Relaxed structures from a DFT study of interstitial Cu at the antiphase boundary on (110) in InP (F-43m)

They can include metastable forms and reference structures, such as a clean host or a free molecule. Learned potentials proposed many of the starting structures, and made any amorphous part.

A guest at one site (CuIn96P96, charge +1), relaxed in r2SCAN:
193
Lattice="0 11.8138 0 -12.5304 0 0 0 0 33.4291" pbc="T T T"
P -0.001 4.725 0.961
P -8.338 4.777 1.004
P -4.193 4.778 1.004
P -8.359 10.686 1.001
P -4.172 10.686 1.001
P 0 10.66 1.023
In -10.388 3.283 1.145
In -6.266 3.283 1.095
In -2.144 3.283 1.146
In -10.434 9.197 1.09
In -6.266 9.207 1.078
In -2.097 9.197 1.09
In -8.345 0.331 3.097
In -4.186 0.331 3.097
In 0 0.333 3.099
In -8.344 6.249 3.094
In -4.188 6.249 3.094
In 0 6.247 3.091
P -10.439 1.797 3.206
P -6.266 1.813 3.186
P -2.092 1.797 3.206
P -10.44 7.712 3.172
P -6.266 7.735 3.174
P -2.092 7.712 3.172
P 0 4.761 5.147
P -8.351 4.774 5.161
P -4.181 4.774 5.161
P -8.355 10.67 5.162
P -4.176 10.67 5.162
P 0 10.672 5.163
In -10.435 3.308 5.296
In -6.266 3.305 5.289
In -2.096 3.308 5.296
In -10.444 9.205 5.282
In -6.266 9.21 5.288
In -2.087 9.205 5.282
In -8.355 0.184 7.347
In -4.177 0.184 7.347
In 0 0.186 7.349
In 0 6.091 7.337
P -10.442 1.723 7.363
P -6.266 1.721 7.359
P -2.089 1.723 7.363
In -8.353 6.093 7.35
In -4.179 6.093 7.35
P -10.442 7.627 7.358
P -6.266 7.63 7.362
P -2.089 7.627 7.358
P -10.443 8.608 9.348
P -2.088 8.608 9.348
P -10.442 2.702 9.353
P -6.266 2.7 9.35
P -2.089 2.702 9.353
In -8.353 4.236 9.379
In -4.178 4.236 9.379
In -0.001 4.235 9.372
P -6.266 8.61 9.352
In -8.355 10.143 9.377
In -4.177 10.143 9.377
In 0 10.143 9.378
In -10.443 1.124 11.441
In -6.266 1.123 11.44
In -2.089 1.124 11.441
In -10.442 7.032 11.438
In -6.266 7.032 11.44
In -2.089 7.032 11.438
P -0.001 5.568 11.545
P -8.354 5.567 11.551
P -4.178 5.567 11.551
P -8.355 11.473 11.55
P -4.177 11.473 11.55
P -0.001 11.473 11.551
P -10.443 2.623 13.528
P -6.266 2.622 13.527
P -2.089 2.623 13.528
P -10.443 8.528 13.527
P -6.266 8.529 13.528
P -2.089 8.528 13.527
In -8.354 4.094 13.627
In -4.178 4.094 13.627
In -0.001 4.095 13.623
In -8.354 10.001 13.627
In -4.177 10.001 13.627
In -0.001 10 13.627
In -10.443 1.144 15.622
In -6.266 1.144 15.622
In -2.089 1.144 15.622
In -10.443 7.051 15.622
In -6.266 7.051 15.623
In -2.089 7.051 15.622
P -8.354 5.578 15.7
P -4.178 5.578 15.7
P -0.001 5.578 15.698
P -8.355 11.485 15.7
P -4.177 11.485 15.7
P -0.001 11.485 15.7
P -10.443 2.625 17.711
P -6.266 2.624 17.711
P -2.089 2.625 17.711
P -10.443 8.531 17.712
P -6.266 8.532 17.711
P -2.089 8.531 17.712
In -8.354 4.098 17.787
In -4.177 4.098 17.787
In -0.001 4.098 17.786
In -8.354 10.005 17.787
In -4.177 10.005 17.787
In -0.001 10.004 17.787
In -10.443 1.141 19.782
In -6.266 1.14 19.782
In -2.089 1.141 19.782
In -10.443 7.047 19.783
In -6.266 7.047 19.782
In -2.089 7.048 19.783
P -8.354 5.576 19.883
P -4.177 5.576 19.883
P -0.001 5.576 19.884
P -8.355 11.483 19.883
P -4.177 11.483 19.883
P -0.001 11.483 19.884
P -10.443 2.614 21.86
P -6.266 2.612 21.861
P -2.089 2.614 21.86
P -10.443 8.521 21.862
P -6.266 8.521 21.859
P -2.088 8.521 21.862
In -8.354 4.078 21.969
In -4.178 4.078 21.969
In -0.001 4.078 21.971
In -8.354 9.985 21.969
In -4.177 9.985 21.969
In -0.001 9.985 21.97
In -10.442 1.28 24.029
In -6.266 1.281 24.033
In -2.09 1.28 24.029
In -10.442 7.19 24.033
In -6.266 7.192 24.031
In -2.09 7.19 24.033
P -8.353 5.657 24.059
P -4.178 5.657 24.059
P -0.001 5.656 24.066
P -8.355 11.56 24.061
P -4.177 11.56 24.062
P -0.001 11.561 24.064
In -10.436 3.141 26.054
In -6.266 3.14 26.059
In -2.096 3.141 26.054
P -8.351 4.681 26.051
P -4.181 4.681 26.051
P 0 4.668 26.054
In -10.444 9.041 26.067
In -6.266 9.047 26.061
In -2.088 9.041 26.067
P -8.355 10.581 26.052
P -4.176 10.581 26.052
P -0.001 10.582 26.055
In -8.347 0.349 28.122
In -4.185 0.349 28.122
In -0.001 0.348 28.127
In -8.345 6.265 28.121
In -4.187 6.265 28.121
In 0 6.261 28.116
P -10.442 1.81 28.239
P -2.09 1.81 28.238
P -6.266 1.822 28.25
P -10.441 7.717 28.261
P -6.266 7.74 28.257
P -2.09 7.717 28.261
P -8.335 4.786 30.235
P -4.197 4.786 30.235
P -8.359 10.683 30.232
P -4.173 10.683 30.232
P 0 10.66 30.22
In -10.386 3.293 30.281
In -6.266 3.287 30.323
In -2.146 3.293 30.28
P -0.001 4.751 30.278
In -10.436 9.195 30.326
In -6.266 9.206 30.335
In -2.096 9.195 30.326
In -8.343 0.331 32.33
In -4.188 0.331 32.33
In 0 0.257 32.339
Cu -0.001 3.302 32.343
In -8.346 6.245 32.339
In -4.186 6.245 32.339
In -0.001 6.319 32.337
P -10.48 1.839 32.424
P -6.265 1.826 32.415
P -2.051 1.84 32.424
P -10.423 7.733 32.418
P -6.266 7.729 32.416
P -2.108 7.733 32.418

A guest at one site (CuIn96P96, charge +1), relaxed in r2SCAN:
193
Lattice="0 11.8138 0 -12.5304 0 0 0 0 33.4291" pbc="T T T"
P -12.518 4.761 0.995
P -8.331 4.773 0.995
P -4.161 4.78 1.005
P -8.348 10.643 1.048
P -12.528 10.672 1.008
P -4.168 10.678 1.011
In -10.416 3.313 1.103
In -6.24 3.303 1.107
In -2.081 3.294 1.094
In -10.454 9.186 1.09
In -6.24 9.189 1.104
In -2.087 9.195 1.092
In -12.527 0.342 3.089
In -8.34 0.347 3.11
In -4.166 0.342 3.095
In -12.52 6.24 3.088
In -8.345 6.247 3.09
In -4.162 6.248 3.096
P -10.433 1.812 3.17
P -6.253 1.817 3.185
P -2.08 1.819 3.182
P -10.434 7.718 3.181
P -6.253 7.716 3.188
P -2.074 7.72 3.181
P -12.521 4.772 5.158
P -8.345 4.773 5.157
P -4.166 4.774 5.162
P -12.52 10.683 5.157
P -8.344 10.678 5.167
P -4.166 10.68 5.16
In -10.434 3.309 5.279
In -6.255 3.312 5.287
In -2.079 3.309 5.286
In -10.435 9.216 5.282
In -6.254 9.216 5.286
In -2.076 9.216 5.281
In -12.522 0.191 7.344
In -8.344 0.192 7.35
In -4.168 0.191 7.345
In -12.521 6.099 7.343
In -8.345 6.099 7.343
In -4.167 6.1 7.346
P -10.433 1.727 7.356
P -6.256 1.728 7.36
P -2.079 1.727 7.359
P -10.433 7.635 7.357
P -6.256 7.634 7.359
P -2.078 7.636 7.358
P -10.433 2.708 9.346
P -6.256 2.708 9.349
P -2.079 2.708 9.349
P -10.433 8.614 9.348
P -6.256 8.614 9.349
P -2.079 8.615 9.348
In -12.522 4.243 9.372
In -8.344 4.243 9.372
In -4.167 4.243 9.374
In -12.521 10.149 9.373
In -8.345 10.148 9.376
In -4.168 10.149 9.374
In -10.434 1.13 11.435
In -6.256 1.129 11.435
In -2.08 1.129 11.435
In -10.434 7.036 11.434
In -6.257 7.036 11.435
In -2.079 7.036 11.435
P -12.522 5.572 11.548
P -8.345 5.572 11.548
P -4.168 5.573 11.549
P -12.522 11.48 11.547
P -8.345 11.48 11.549
P -4.168 11.479 11.548
P -10.434 2.627 13.526
P -6.257 2.627 13.525
P -2.08 2.627 13.525
P -10.434 8.533 13.525
P -6.257 8.534 13.525
P -2.08 8.534 13.525
In -12.522 4.099 13.622
In -8.346 4.098 13.622
In -4.168 4.099 13.622
In -12.522 10.006 13.622
In -8.346 10.006 13.622
In -4.169 10.005 13.622
In -10.434 1.149 15.621
In -6.257 1.149 15.617
In -2.081 1.148 15.617
In -10.434 7.055 15.617
In -6.258 7.055 15.617
In -2.08 7.056 15.618
P -12.523 5.582 15.698
P -8.346 5.582 15.698
P -4.169 5.583 15.697
P -12.522 11.49 15.697
P -8.346 11.49 15.696
P -4.169 11.489 15.697
P -10.435 2.629 17.714
P -6.257 2.629 17.708
P -2.081 2.628 17.708
P -10.435 8.535 17.708
P -6.258 8.535 17.708
P -2.08 8.536 17.709
In -12.523 4.102 17.783
In -8.346 4.102 17.783
In -4.169 4.102 17.781
In -12.522 10.009 17.781
In -8.347 10.009 17.779
In -4.169 10.008 17.781
In -10.435 1.147 19.786
In -6.256 1.144 19.776
In -2.082 1.144 19.776
In -10.435 7.051 19.777
In -6.258 7.051 19.777
In -2.08 7.052 19.778
P -12.523 5.579 19.882
P -8.347 5.58 19.882
P -4.169 5.581 19.879
P -12.522 11.488 19.88
P -8.346 11.489 19.875
P -4.169 11.485 19.88
P -10.436 2.619 21.872
P -6.258 2.619 21.854
P -2.082 2.617 21.855
P -10.435 8.524 21.857
P -6.257 8.523 21.857
P -2.079 8.523 21.859
In -12.527 4.082 21.967
In -8.345 4.083 21.967
In -4.169 4.083 21.963
In -12.524 9.99 21.962
In -8.345 9.986 21.951
In -4.168 9.988 21.965
In -10.438 1.272 24.034
In -6.255 1.292 24.024
In -2.087 1.296 24.029
In -10.437 7.189 24.024
In -6.254 7.189 24.025
In -2.078 7.192 24.03
P -8.343 11.566 24.041
P -12.52 5.65 24.066
P -8.347 5.657 24.064
P -4.166 5.659 24.055
P -4.171 11.569 24.055
P -0.001 11.568 24.058
P -8.351 10.556 26.011
P -4.172 10.595 26.047
P -0.003 10.584 26.044
In -2.087 3.149 26.062
In -10.418 3.154 26.052
In -6.245 3.153 26.052
P -12.524 4.681 26.064
P -8.332 4.692 26.064
P -4.168 4.697 26.053
In -10.457 9.04 26.055
In -6.242 9.041 26.056
In -2.094 9.047 26.06
In -8.265 0.34 28.027
In -0.029 0.34 28.116
In -4.16 0.355 28.125
In -8.346 6.284 28.13
In -4.183 6.27 28.141
In -0.012 6.277 28.124
P -6.236 1.84 28.247
P -10.446 7.73 28.246
P -10.431 1.784 28.287
P -2.086 1.834 28.252
P -2.097 7.74 28.255
P -6.268 7.757 28.262
P -8.33 4.801 30.235
P -4.185 4.774 30.237
P -0.043 4.8 30.234
P -8.38 10.7 30.223
P -4.167 10.7 30.24
P 0 10.681 30.237
Cu -9.885 0.718 30.328
In -6.267 3.291 30.335
In -2.106 3.287 30.336
In -10.457 3.429 30.335
In -10.458 9.17 30.333
In -6.231 9.211 30.348
In -2.094 9.196 30.339
In -4.176 6.246 32.339
In -8.345 6.26 32.346
In -4.153 0.335 32.354
In -0.023 0.329 32.357
P -10.435 1.806 32.384
P -6.223 1.837 32.429
P -2.083 1.827 32.421
In -0.008 6.254 32.35
P -10.442 7.719 32.42
P -6.262 7.737 32.422
P -2.092 7.728 32.42
In -8.251 0.327 32.456

A guest at one site (CuIn96P96, charge +1), relaxed in r2SCAN:
193
Lattice="0 11.8138 0 -12.5304 0 0 0 0 33.4291" pbc="T T T"
P -8.35 10.628 0.925
P -12.517 4.755 1.006
P -8.323 4.776 1.007
P -4.159 4.78 0.995
P -4.171 10.678 0.985
P -0.003 10.669 0.985
In -10.406 3.317 1.063
In -6.234 3.298 1.05
In -2.083 3.288 1.064
In -10.46 9.183 1.059
In -6.239 9.182 1.053
In -2.093 9.194 1.059
In -8.241 0.306 2.933
In -4.155 0.337 3.058
In -0.026 0.318 3.061
In -8.345 6.27 3.07
In -4.183 6.252 3.076
In -0.019 6.264 3.055
P -10.433 1.777 3.222
P -6.23 1.832 3.159
P -2.082 1.824 3.171
P -10.448 7.718 3.161
P -6.266 7.749 3.181
P -2.101 7.735 3.169
P -0.062 4.819 5.148
P -8.367 10.675 5.122
Cu -9.698 0.752 5.184
P -8.342 4.809 5.152
P -4.197 4.78 5.154
P -4.159 10.712 5.159
P -0.001 10.681 5.154
In -6.279 3.306 5.271
In -2.117 3.303 5.272
In -10.48 3.455 5.282
In -10.465 9.18 5.265
In -6.208 9.22 5.29
In -2.092 9.208 5.275
In -0.037 0.187 7.346
P -10.491 1.753 7.302
In -4.179 6.099 7.343
In -8.303 0.172 7.436
In -4.176 0.197 7.357
P -6.257 1.745 7.366
P -2.102 1.743 7.361
In -8.347 6.107 7.354
In -0.011 6.104 7.357
P -10.443 7.632 7.36
P -6.267 7.65 7.366
P -2.094 7.643 7.364
P -10.409 2.689 9.338
P -6.247 2.715 9.36
P -2.075 2.714 9.354
In -12.504 4.233 9.374
In -8.333 4.247 9.379
In -4.161 4.254 9.385
P -10.463 8.604 9.352
P -6.262 8.618 9.361
P -2.095 8.618 9.356
In -8.373 10.104 9.435
In -4.176 10.16 9.389
In -0.008 10.155 9.387
In -10.434 1.125 11.447
In -2.082 1.138 11.449
In -2.081 7.038 11.447
In -6.25 1.135 11.452
P -12.526 5.564 11.549
In -10.442 7.03 11.457
In -6.261 7.035 11.455
P -8.351 5.57 11.554
P -4.171 5.576 11.558
P -12.525 11.482 11.557
P -8.341 11.482 11.566
P -4.167 11.482 11.561
P -10.436 2.627 13.529
P -6.259 2.629 13.536
P -2.082 2.629 13.535
P -10.436 8.535 13.534
P -6.257 8.533 13.537
P -2.079 8.532 13.534
In -12.524 4.099 13.636
In -8.348 4.099 13.637
In -4.17 4.101 13.638
In -12.524 10.007 13.637
In -8.345 10.002 13.645
In -4.167 10.005 13.639
In -10.436 1.15 15.632
In -6.257 1.149 15.635
In -2.082 1.149 15.634
In -10.435 7.056 15.635
In -6.257 7.055 15.636
In -2.08 7.056 15.635
P -12.522 5.582 15.706
P -8.347 5.582 15.706
P -4.169 5.582 15.708
P -12.524 11.49 15.706
P -8.347 11.491 15.708
P -4.169 11.488 15.707
P -10.434 2.629 17.718
P -6.257 2.629 17.718
P -2.081 2.629 17.718
P -10.435 8.536 17.718
P -6.258 8.536 17.719
P -2.08 8.536 17.718
In -12.523 4.102 17.799
In -8.346 4.102 17.799
In -4.169 4.102 17.8
In -12.523 10.009 17.799
In -8.346 10.009 17.8
In -4.169 10.008 17.8
In -10.434 1.145 19.795
In -6.257 1.145 19.794
In -2.08 1.144 19.795
In -10.434 7.051 19.794
In -6.257 7.051 19.795
In -2.08 7.052 19.795
P -12.522 5.579 19.89
P -8.346 5.579 19.89
P -4.169 5.58 19.891
P -12.522 11.487 19.891
P -8.346 11.487 19.89
P -4.169 11.486 19.891
P -10.434 2.618 21.87
P -6.257 2.618 21.867
P -2.08 2.618 21.868
P -10.434 8.524 21.868
P -6.257 8.524 21.868
P -2.08 8.525 21.868
In -12.522 4.082 21.983
In -8.345 4.082 21.983
In -4.168 4.082 21.982
In -12.522 9.989 21.983
In -8.346 9.989 21.981
In -4.168 9.988 21.982
In -10.433 1.289 24.047
In -6.256 1.289 24.043
In -2.08 1.288 24.044
In -10.433 7.194 24.044
In -6.257 7.195 24.044
In -2.079 7.195 24.044
P -12.521 5.659 24.069
P -8.345 5.659 24.069
P -4.168 5.661 24.066
P -12.522 11.568 24.068
P -8.345 11.568 24.065
P -4.168 11.567 24.067
In -10.433 3.143 26.081
In -6.255 3.145 26.072
In -2.08 3.144 26.073
P -12.522 4.679 26.058
P -8.345 4.679 26.059
P -4.167 4.681 26.056
In -10.433 9.051 26.072
In -6.256 9.05 26.073
In -2.078 9.051 26.074
P -12.521 10.587 26.057
P -8.345 10.587 26.053
P -4.168 10.586 26.057
In -12.521 0.353 28.135
In -8.344 0.354 28.126
In -4.167 0.351 28.134
In -12.521 6.26 28.136
In -8.346 6.26 28.136
In -4.166 6.262 28.132
P -10.432 1.817 28.266
P -6.255 1.817 28.254
P -2.079 1.816 28.255
P -10.433 7.725 28.256
P -6.257 7.723 28.255
P -2.077 7.725 28.257
P -12.522 4.761 30.235
P -8.346 4.763 30.237
P -4.166 4.764 30.229
P -12.52 10.675 30.236
P -8.344 10.668 30.22
P -4.165 10.669 30.233
In -10.434 3.291 30.338
In -6.254 3.294 30.319
In -2.08 3.29 30.322
In -10.435 9.198 30.324
In -6.253 9.197 30.324
In -2.075 9.197 30.328
In -12.529 0.338 32.323
In -8.34 0.344 32.292
In -4.167 0.337 32.315
In -12.519 6.231 32.325
In -8.345 6.242 32.322
In -4.16 6.239 32.315
P -10.433 1.807 32.433
P -6.254 1.814 32.403
P -2.083 1.814 32.408
P -10.435 7.71 32.404
P -6.251 7.707 32.402
P -2.074 7.711 32.409

A guest at one site (CuIn96P96, charge +1), relaxed in r2SCAN:
193
Lattice="0 11.8138 0 -12.5304 0 0 0 0 33.4291" pbc="T T T"
In -10.453 3.277 1.031
In -6.255 3.277 1.031
P -8.354 4.736 0.969
P -4.173 4.756 0.983
P -0.005 4.756 0.983
In -2.089 9.189 1.042
P -12.528 10.655 0.977
P -8.354 10.666 0.995
P -4.179 10.655 0.977
In -2.089 3.275 1.054
In -10.438 9.184 1.059
In -6.27 9.184 1.059
In -4.163 0.309 3.05
In -0.015 0.309 3.05
In -8.354 6.235 3.011
In -4.165 6.255 3.037
In -0.013 6.255 3.037
In -8.354 0.326 3.072
P -10.455 1.786 3.127
P -6.253 1.786 3.127
P -2.089 1.801 3.162
P -10.44 7.702 3.165
P -6.269 7.702 3.165
P -2.089 7.736 3.156
In -10.555 3.334 5.139
In -6.153 3.334 5.139
P -8.354 4.749 5.138
P -4.129 4.819 5.147
P -0.049 4.819 5.147
P -12.52 10.669 5.143
P -8.354 10.663 5.147
P -4.189 10.669 5.143
In -2.089 3.285 5.253
In -10.438 9.187 5.262
In -6.27 9.187 5.262
In -2.089 9.21 5.263
Cu -8.354 2.863 6.691
In -12.515 0.188 7.314
In -4.193 0.188 7.314
P -2.089 1.727 7.346
In -8.354 6.07 7.34
In -8.354 0.081 7.373
P -10.385 1.784 7.373
P -6.323 1.784 7.373
In -4.169 6.097 7.361
In -0.008 6.097 7.361
P -10.437 7.616 7.361
P -6.271 7.616 7.361
P -2.089 7.647 7.358
P -2.089 2.692 9.346
P -2.089 8.648 9.336
P -10.452 2.705 9.4
P -6.257 2.705 9.4
In -8.354 4.233 9.432
In -4.166 4.239 9.387
In -0.011 4.239 9.387
P -10.448 8.593 9.354
P -6.261 8.594 9.354
In -8.354 10.105 9.446
In -12.508 10.167 9.38
In -4.2 10.167 9.38
In -2.089 1.126 11.446
In -2.089 7.062 11.439
In -10.45 1.115 11.476
In -6.258 1.115 11.476
In -10.458 7.034 11.46
In -6.25 7.034 11.46
P -8.354 5.592 11.568
P -4.164 5.573 11.555
P -0.014 5.573 11.555
P -8.354 11.475 11.579
P -4.173 11.468 11.563
P -0.005 11.468 11.563
P -10.446 2.63 13.542
P -6.263 2.63 13.542
P -2.089 2.62 13.532
P -10.446 8.529 13.542
P -6.263 8.53 13.542
P -2.089 8.528 13.542
In -8.354 4.096 13.64
In -4.17 4.1 13.638
In -0.007 4.1 13.638
In -4.174 9.999 13.647
In -0.004 9.999 13.647
In -8.354 9.994 13.655
In -10.443 1.148 15.641
In -6.265 1.148 15.641
In -2.089 1.145 15.636
In -10.444 7.049 15.64
In -6.264 7.049 15.64
In -2.089 7.048 15.64
P -8.354 5.578 15.708
P -4.176 5.576 15.71
P -0.001 5.576 15.71
P -8.354 11.488 15.713
P -4.178 11.487 15.709
P 0 11.487 15.709
P -10.442 2.625 17.723
P -6.266 2.625 17.723
P -2.089 2.623 17.719
P -10.443 8.531 17.72
P -6.266 8.531 17.72
P -2.089 8.532 17.719
In -8.354 4.097 17.802
In -4.177 4.096 17.803
In -0.001 4.096 17.803
In -8.354 10.004 17.804
In -4.177 10.004 17.801
In 0 10.004 17.801
In -10.442 1.138 19.797
In -6.266 1.138 19.797
In -2.089 1.138 19.795
In -10.443 7.046 19.796
In -6.265 7.046 19.796
In -2.089 7.047 19.795
P -8.354 5.575 19.891
P -4.177 5.575 19.891
P -0.001 5.575 19.891
P -8.354 11.481 19.893
P -4.177 11.481 19.891
P 0 11.481 19.891
P -10.442 2.613 21.867
P -6.266 2.613 21.867
P -2.089 2.612 21.867
P -10.443 8.519 21.868
P -6.265 8.519 21.868
P -2.089 8.519 21.867
In -8.354 4.076 21.982
In -4.177 4.076 21.983
In -0.001 4.076 21.983
In -8.354 9.982 21.985
In -4.177 9.983 21.983
In -0.001 9.983 21.983
In -10.442 1.282 24.043
In -6.266 1.282 24.043
In -2.089 1.282 24.043
In -10.443 7.189 24.044
In -6.265 7.189 24.044
In -2.089 7.189 24.043
P -8.354 5.655 24.064
P -4.177 5.654 24.065
P -0.001 5.654 24.065
P -8.354 11.561 24.066
P -4.177 11.561 24.064
P 0 11.561 24.064
In -10.442 3.138 26.069
In -6.266 3.138 26.069
In -2.089 3.138 26.072
P -8.354 4.674 26.053
P -4.177 4.673 26.054
P 0 4.673 26.054
In -10.443 9.045 26.072
In -6.265 9.045 26.072
In -2.089 9.045 26.07
P -8.354 10.579 26.055
P -4.177 10.58 26.053
P -0.001 10.58 26.053
In -8.354 0.344 28.133
In -4.177 0.346 28.131
In -0.001 0.346 28.131
In -8.354 6.255 28.129
In -4.177 6.253 28.131
In 0 6.253 28.131
P -10.442 1.808 28.248
P -6.266 1.808 28.248
P -2.089 7.716 28.249
P -2.089 1.81 28.253
P -10.443 7.717 28.253
P -6.265 7.717 28.253
P -8.354 4.756 30.224
P -4.177 4.756 30.228
P 0 4.756 30.228
P -8.354 10.661 30.231
P -4.177 10.661 30.226
P -0.001 10.661 30.226
In -10.442 3.284 30.313
In -6.265 3.284 30.313
In -2.089 3.283 30.322
In -10.442 9.189 30.322
In -6.266 9.189 30.322
In -2.089 9.189 30.317
In -8.354 0.323 32.319
In -4.176 0.323 32.312
In -0.002 0.323 32.312
In -8.354 6.235 32.309
In -4.177 6.234 32.313
In 0 6.234 32.313
P -10.443 1.795 32.389
P -6.264 1.795 32.389
P -2.089 1.798 32.402
P -10.441 7.707 32.405
P -6.266 7.707 32.405
P -2.089 7.705 32.396

A guest at one site (CuIn96P96, charge +1), relaxed in r2SCAN:
193
Lattice="0 11.8138 0 -12.5304 0 0 0 0 33.4291" pbc="T T T"
P -12.526 4.758 0.981
P -8.348 4.765 1.011
P -4.176 4.765 1.006
P -12.529 10.661 1.01
P -8.345 10.658 1.012
P -4.167 10.662 1.005
In -10.433 3.295 1.122
In -6.261 3.288 1.099
In -2.092 3.289 1.091
In -10.438 9.192 1.092
In -6.254 9.19 1.098
In -2.082 9.182 1.089
In -12.529 0.335 3.09
In -8.347 0.334 3.09
In -4.168 0.334 3.086
In -12.527 6.242 3.076
In -8.348 6.245 3.095
In -4.174 6.241 3.092
P -10.438 1.805 3.193
P -6.259 1.806 3.181
P -2.083 1.812 3.177
P -10.439 7.714 3.177
P -6.259 7.715 3.185
P -2.085 7.712 3.179
P -12.526 4.768 5.147
P -8.348 4.768 5.16
P -4.172 4.767 5.159
P -12.527 10.676 5.158
P -8.35 10.675 5.159
P -4.17 10.676 5.157
In -10.437 3.306 5.288
In -6.26 3.303 5.28
In -2.084 3.304 5.279
In -10.439 9.211 5.278
In -6.26 9.213 5.281
In -2.083 9.211 5.278
In -12.526 0.188 7.342
In -8.349 0.188 7.341
In -4.171 0.188 7.34
In -12.526 6.094 7.333
In -8.348 6.095 7.342
In -4.173 6.095 7.341
P -10.438 1.724 7.361
P -6.261 1.723 7.357
P -2.083 1.725 7.357
P -10.438 7.63 7.355
P -6.26 7.632 7.358
P -2.084 7.63 7.355
P -10.438 2.705 9.349
P -6.261 2.704 9.347
P -2.084 2.705 9.346
P -10.438 8.61 9.345
P -6.26 8.612 9.348
P -2.084 8.61 9.345
In -12.526 4.24 9.367
In -8.349 4.24 9.371
In -4.173 4.239 9.37
In -12.526 10.145 9.37
In -8.35 10.146 9.37
In -4.172 10.146 9.369
In -10.438 1.126 11.433
In -6.261 1.125 11.431
In -2.084 1.126 11.431
In -10.438 7.033 11.431
In -6.261 7.033 11.432
In -2.085 7.033 11.431
P -12.527 5.569 11.544
P -8.349 5.569 11.547
P -4.173 5.569 11.546
P -12.526 11.475 11.546
P -8.35 11.475 11.546
P -4.172 11.476 11.546
P -10.438 2.624 13.523
P -6.261 2.623 13.523
P -2.084 2.624 13.523
P -10.438 8.53 13.523
P -6.261 8.531 13.523
P -2.085 8.53 13.524
In -12.527 4.096 13.619
In -8.35 4.096 13.62
In -4.173 4.095 13.619
In -12.527 10.002 13.62
In -8.35 10.002 13.619
In -4.173 10.003 13.619
In -10.439 1.146 15.614
In -6.262 1.145 15.614
In -2.085 1.146 15.615
In -10.439 7.053 15.615
In -6.261 7.053 15.614
In -2.085 7.053 15.615
P -12.527 5.579 15.696
P -8.35 5.58 15.696
P -4.173 5.579 15.695
P -12.527 11.487 15.696
P -8.351 11.487 15.695
P -4.173 11.487 15.696
P -10.439 2.628 17.706
P -6.262 2.626 17.707
P -2.086 2.627 17.708
P -10.44 8.533 17.708
P -6.262 8.533 17.706
P -2.085 8.533 17.708
In -12.529 4.101 17.782
In -8.35 4.1 17.779
In -4.175 4.1 17.78
In -12.528 10.007 17.779
In -8.35 10.005 17.778
In -4.173 10.006 17.779
In -10.438 1.14 19.769
In -6.26 1.142 19.775
In -2.087 1.144 19.777
In -10.441 7.05 19.777
In -6.263 7.052 19.776
In -2.087 7.05 19.778
P -12.529 5.578 19.885
P -8.352 5.58 19.878
P -4.175 5.58 19.879
P -12.529 11.486 19.88
P -8.35 11.484 19.877
P -4.172 11.483 19.88
P -10.434 2.619 21.848
P -6.26 2.619 21.853
P -2.088 2.619 21.857
P -10.444 8.521 21.86
P -6.264 8.527 21.855
P -2.089 8.515 21.864
In -12.527 4.076 21.967
In -8.343 4.086 21.962
In -4.175 4.089 21.966
In -8.354 9.986 21.959
In -4.174 9.989 21.967
In -0.005 9.981 21.957
In -10.466 1.242 23.979
In -6.27 1.297 24.025
In -2.101 1.293 24.027
In -10.426 7.198 24.035
In -6.255 7.205 24.029
In -2.067 7.185 24.039
P -12.503 5.64 24.076
P -8.34 5.665 24.054
P -4.169 5.665 24.06
P -8.355 11.569 24.053
P -4.188 11.57 24.058
P -0.026 11.555 24.062
In -10.397 3.124 25.977
P -8.351 4.696 26.049
P -8.36 10.601 26.048
P -4.188 10.594 26.05
In -6.27 3.148 26.057
In -2.13 3.139 26.068
P -4.195 4.694 26.053
P -0.054 4.704 26.112
In -6.273 9.05 26.07
In -10.441 9.058 26.061
In -2.105 9.055 26.056
P -0.007 10.583 26.054
In -4.186 0.345 28.139
In -0.028 0.316 28.149
In -8.303 0.357 28.124
In -8.373 6.257 28.143
In -4.211 6.254 28.142
In -0.044 6.406 28.132
Cu -11.794 3.703 28.229
P -10.462 1.812 28.291
P -6.253 1.849 28.255
P -2.095 1.818 28.26
P -6.291 7.731 28.26
P -10.436 7.76 28.262
P -2.157 7.771 28.266
P -12.527 4.728 30.192
P -4.176 4.775 30.243
P -8.359 10.7 30.233
P -4.195 10.686 30.245
P -8.325 4.782 30.255
In -10.439 9.221 30.344
In -6.277 9.203 30.338
P -0.012 10.668 30.253
In -6.249 3.288 30.356
In -2.121 3.269 30.353
In -2.113 9.215 30.359
In -10.335 3.257 30.48
In -4.177 6.239 32.35
In -8.333 0.319 32.361
In -4.187 0.331 32.355
In -0.023 0.32 32.355
P -6.266 1.815 32.429
P -2.097 1.806 32.429
In -8.329 6.249 32.363
In -12.501 6.268 32.35
P -10.417 7.727 32.407
P -6.253 7.731 32.419
P -2.081 7.706 32.408
P -10.444 1.766 32.488
